Relaxed point defects in Y2Rh3Sn5 (Cmc21)

Each is one defect in a periodic cell, named by the atoms that it adds and removes. Nearby atoms may have rearranged, and its site needn't be the most stable one. Unless it was free, the lattice is the bulk crystal's, which may come from another functional.

One Y vacancy (Rh24Sn40Y15), relaxed in PBEsol:
79
Lattice="2.194 -13.0955 0 6.5819 13.0955 7.1427 -6.5819 -13.0955 7.1427" pbc="T T T"
Sn 2.197 -7.594 1.682
Rh -0.054 -2.719 1.786
Rh -0.001 -11.792 2.001
Rh 2.204 1.299 1.993
Sn 0.106 -5.327 2.12
Sn 2.2 -10.557 2.642
Sn 2.188 -3.158 3.527
Sn -0.039 -16.26 3.557
Y -0.02 -0.61 3.577
Y 4.404 -0.614 3.575
Y 0.013 -8.568 3.696
Y 4.383 -8.568 3.697
Rh 2.192 -5.857 3.781
Rh -2.206 -5.838 3.765
Sn -0.014 -11.846 4.739
Sn 2.194 1.247 4.723
Sn -0.014 -5.485 5.249
Rh -2.189 -10.307 5.331
Rh 2.193 -10.327 5.315
Sn 4.398 -5.487 5.25
Rh 4.395 2.772 5.32
Sn -2.282 -18.549 5.353
Rh -4.395 -14.333 5.549
Rh -0.042 -14.425 5.571
Rh 2.188 -1.313 5.568
Rh 6.611 -1.338 5.568
Sn -2.182 -7.701 5.782
Sn 2.195 -7.729 5.794
Sn 4.379 5.381 5.784
Sn -0.014 -2.54 6.222
Sn 4.387 -2.542 6.223
Sn -2.287 -15.685 6.26
Y -4.371 -25.6 7.133
Y -2.203 -12.505 7.136
Y 2.21 -12.468 7.136
Sn -4.381 -9.963 7.12
Sn -0.005 -9.95 7.115
Y 4.371 0.622 7.139
Sn 6.586 3.121 7.115
Sn 2.203 3.156 7.103
Rh -2.149 -20.391 7.339
Rh 0.002 -7.257 7.328
Rh 4.389 -7.253 7.33
Y -2.209 -4.518 7.284
Y 2.19 -4.535 7.276
Rh 6.544 5.791 7.333
Y 4.397 8.575 7.278
Sn -4.388 -14.386 8.308
Sn 0.028 -14.346 8.294
Sn 2.191 -1.264 8.305
Sn 6.555 -1.248 8.293
Sn 2.195 -7.627 8.841
Rh -2.145 -15.816 8.927
Sn -2.182 -7.6 8.868
Rh 0.01 -2.788 8.892
Rh 4.371 -2.783 8.892
Sn 4.384 5.5 8.865
Rh 0.01 -11.792 9.143
Rh 2.198 1.309 9.127
Sn -2.297 -18.424 9.27
Sn -0.002 -5.385 9.383
Sn 4.391 -5.379 9.38
Sn -2.182 -10.555 9.796
Sn 2.2 -10.553 9.804
Sn 4.388 2.549 9.803
Sn 0.033 -16.267 10.701
Sn 2.19 -3.156 10.706
Y 0.007 -0.625 10.71
Y 4.379 -0.62 10.71
Y 0.014 -8.57 10.886
Y 4.381 -8.557 10.881
Rh 2.195 -5.858 10.872
Rh -2.184 -5.845 10.911
Sn 0.013 -11.854 11.885
Sn 2.193 1.292 11.863
Rh 2.192 -10.302 12.473
Sn 0.086 -5.459 12.494
Sn 2.198 -7.692 12.967
Sn 0.079 -2.592 13.405
